Relaxed crystal structures

BaAs2P (C2/m), relaxed in r2SCAN:
{"group": "C2/m", "cell": {"a": 11.886, "b": 7.993, "c": 4.983, "beta": 113.14}, "sites": [["Ba", "4i", 0.1739, 0, 0.3252], ["As", "8j", 0.0913, 0.2633, 0.7274], ["P", "4i", 0.4074, 0, 1.0042]]}

BaAs2P (C2/m), relaxed in r2SCAN:
{"group": "C2/m", "cell": {"a": 10.096, "b": 7.712, "c": 6.042, "beta": 113.59}, "sites": [["Ba", "4i", 0.1681, 0, 0.8473], ["As", "8j", 0.3671, 0.2567, 0.6789], ["P", "4i", 0.4887, 0, 0.6794]]}
